Relaxed surfaces of GdGa23B8N32 (P1)

Miller indices refer to the conventional cell with roughly a = 7.4 Å, b = 12.8 Å, c = 10.6 Å, alpha = 90.0°, beta = 109.5°, gamma = 49.1°. A slab's termination, or an adsorbate's site, needn't be the most stable one. Unless it was free, the lattice is the bulk crystal's, which may come from another functional.

A (10-2) slab (24 B, 69 Ga, 3 Gd and 96 N atoms, net moment 18.6 μB), relaxed in r2SCAN with the first 64 atoms held:
192
Lattice="11.7521 0 0 3.4261 12.4223 0 0 0 28.9296" pbc="T T F"
Ga 8.505 9.441 12.348
Ga 12.547 2.912 12.391
Ga 6.823 3.366 12.421
Ga 1.704 6.026 12.366
Ga 7.657 6.401 12.384
Ga 14.274 9.17 12.419
Ga 15.128 12.251 12.388
Gd 5.996 0.217 12.542
N 1.423 4.404 13.514
N 2.264 7.544 13.528
N 8.196 7.906 13.504
N 0.56 1.307 13.552
N 7.387 4.875 13.573
N 3.082 10.663 13.582
N 3.508 2.903 13.746
N 9.956 5.015 13.721
N 4.332 6.021 13.739
N 10.785 8.104 13.696
N 9.073 10.756 13.7
N 11.595 11.228 13.712
N 6.098 12.233 13.718
N 9.126 1.928 13.754
N 6.608 2.01 13.758
N 5.186 9.145 13.767
B 9.516 7.885 14.321
B 1.749 0.689 14.359
B 2.588 3.79 14.356
B 8.721 4.785 14.374
B 3.433 6.92 14.37
B 4.268 10.022 14.399
B 10.401 10.849 14.425
B 7.895 1.806 14.466
Ga 11.603 4.855 14.605
Ga 12.427 7.982 14.608
Ga 10.752 1.767 14.657
Ga 4.959 2.246 14.741
Ga 5.8 5.286 14.671
Ga 6.66 8.37 14.661
Ga 13.245 11.119 14.66
Ga 7.494 11.42 14.691
N 12.24 6.341 15.571
N 10.441 0.19 15.7
N 4.718 0.555 15.659
N 11.326 3.289 15.67
N 6.372 6.783 15.702
N 12.974 9.497 15.708
N 7.216 9.859 15.73
N 5.529 3.741 15.766
N 9.364 7.812 15.818
N 1.705 0.86 15.9
N 2.552 3.963 15.907
N 8.613 4.676 15.921
N 3.39 7.101 15.919
N 4.229 10.195 15.933
N 7.777 1.6 15.992
N 10.334 10.868 15.973
Ga 6.365 0.299 16.547
Ga 1.139 2.677 16.515
Ga 2.008 5.76 16.496
Ga 8.041 6.511 16.51
Ga 8.895 9.605 16.541
Ga 3.694 12.012 16.529
Ga 7.195 3.425 16.582
Ga 2.818 8.914 16.551
Gd 5.469 5.488 7.74
Ga 10.17 1.939 7.934
Ga 11.926 7.984 7.944
Ga 4.457 2.399 7.963
Ga 6.067 8.547 8.023
Ga 10.985 4.945 8.127
Ga 6.892 11.678 8.31
Ga 12.629 11.213 8.372
N 3.177 1.012 8.837
N 9.021 0.627 8.929
N 11.559 9.785 8.885
N 9.851 3.643 9.012
N 4.115 4.07 8.978
N 10.727 6.746 8.954
N 4.904 7.209 9.029
N 5.765 10.247 8.984
N 5.601 1.336 9.106
N 7.297 7.42 9.065
N 8.168 10.583 9.13
N 11.606 1.976 9.247
N 6.534 4.353 9.167
N 12.578 5.172 9.158
N 13.42 8.242 9.168
N 14.288 11.452 9.169
B 4.43 0.984 9.824
Ga 7.338 1.111 9.821
Ga 9.047 7.266 9.821
Ga 9.924 10.357 9.81
B 10.174 0.095 9.88
Ga 1.509 1.366 9.882
B 10.902 3.011 9.931
B 5.341 4.021 9.887
Ga 8.228 4.172 9.935
Ga 2.415 4.454 9.871
B 11.82 6.155 9.877
B 6.141 7.131 9.892
Ga 3.238 7.564 9.928
B 12.652 9.184 9.874
B 7.027 10.16 9.904
Ga 4.072 10.653 9.911
N 10.571 11.857 10.8
N 9.619 8.795 10.912
N 7.894 2.571 11.016
N 2.091 2.867 10.96
N 8.776 5.722 10.974
N 2.989 5.951 10.972
N 3.811 9.088 11.008
N 4.671 12.169 10.961
N 4.206 0.817 11.249
N 11.776 6.373 11.35
N 12.608 9.461 11.338
N 10.054 0.205 11.367
N 10.883 3.276 11.392
N 5.2 3.883 11.374
N 6.046 6.989 11.373
N 6.896 10.052 11.366
Ga 12.048 11.27 11.847
Ga 9.447 1.999 11.935
Ga 3.727 2.647 11.897
Ga 10.319 5.11 11.897
Ga 4.614 5.72 11.913
Ga 11.15 8.174 11.873
Ga 5.438 8.811 11.943
Ga 6.295 11.934 11.879
Ga 3.295 0.602 16.981
Ga 9.25 0.911 17.006
Ga 10.125 4.015 16.991
Ga 5.82 9.865 17.041
Ga 4.132 3.807 17.064
Ga 4.992 6.843 17.059
Ga 11.852 10.365 17.071
Gd 10.915 7.157 17.34
N 4.078 2.068 17.964
N 10.043 2.347 17.98
N 6.638 11.374 17.976
N 4.802 5.252 18.134
N 5.705 8.313 18.117
N 12.367 11.898 18.215
N 0.819 2.439 18.344
N 1.599 5.752 18.344
N 7.943 6.884 18.347
N 6.089 0.552 18.362
N 6.946 3.757 18.388
N 10.793 5.115 18.396
N 14.174 8.827 18.424
N 11.572 9.055 18.413
N 8.716 9.891 18.378
N 3.259 11.814 18.38
B 5.062 1.37 18.824
B 11.246 2.418 18.806
B 5.853 4.514 18.843
B 6.805 7.613 18.794
B 7.665 10.701 18.806
B 12.107 5.445 18.924
B 13.682 11.824 18.889
B 12.872 8.877 19.01
Ga 7.358 0.15 19.666
Ga 9.991 9.534 19.718
N 4.683 1.435 20.246
Ga 7.626 3.522 20.179
Ga 2.346 5.461 20.181
Ga 8.532 6.651 20.218
Ga 3.194 8.508 20.219
N 7.26 10.767 20.219
Ga 3.976 11.615 20.233
Ga 1.4 2.345 20.251
N 11.126 2.614 20.3
N 6.679 7.527 20.334
N 5.754 4.422 20.388
Ga 10.511 4.472 20.357
N 13.727 11.91 20.445
N 8.053 1.708 20.538
N 12.09 5.636 20.452
Ga 6.031 9.337 20.511
Ga 3.374 0.123 20.595
Ga 4.303 3.225 20.64
Ga 5.259 6.259 20.61
N 9.885 7.884 20.64
N 12.957 8.777 20.557
Ga 9.809 1.333 20.726
N 10.679 11.006 20.707
N 2.578 3.701 20.776
N 8.78 4.873 20.821
N 3.536 6.764 20.802
Ga 11.616 7.41 20.844
N 4.327 9.866 20.829
N 1.649 0.589 20.862
Ga 12.426 10.583 20.929
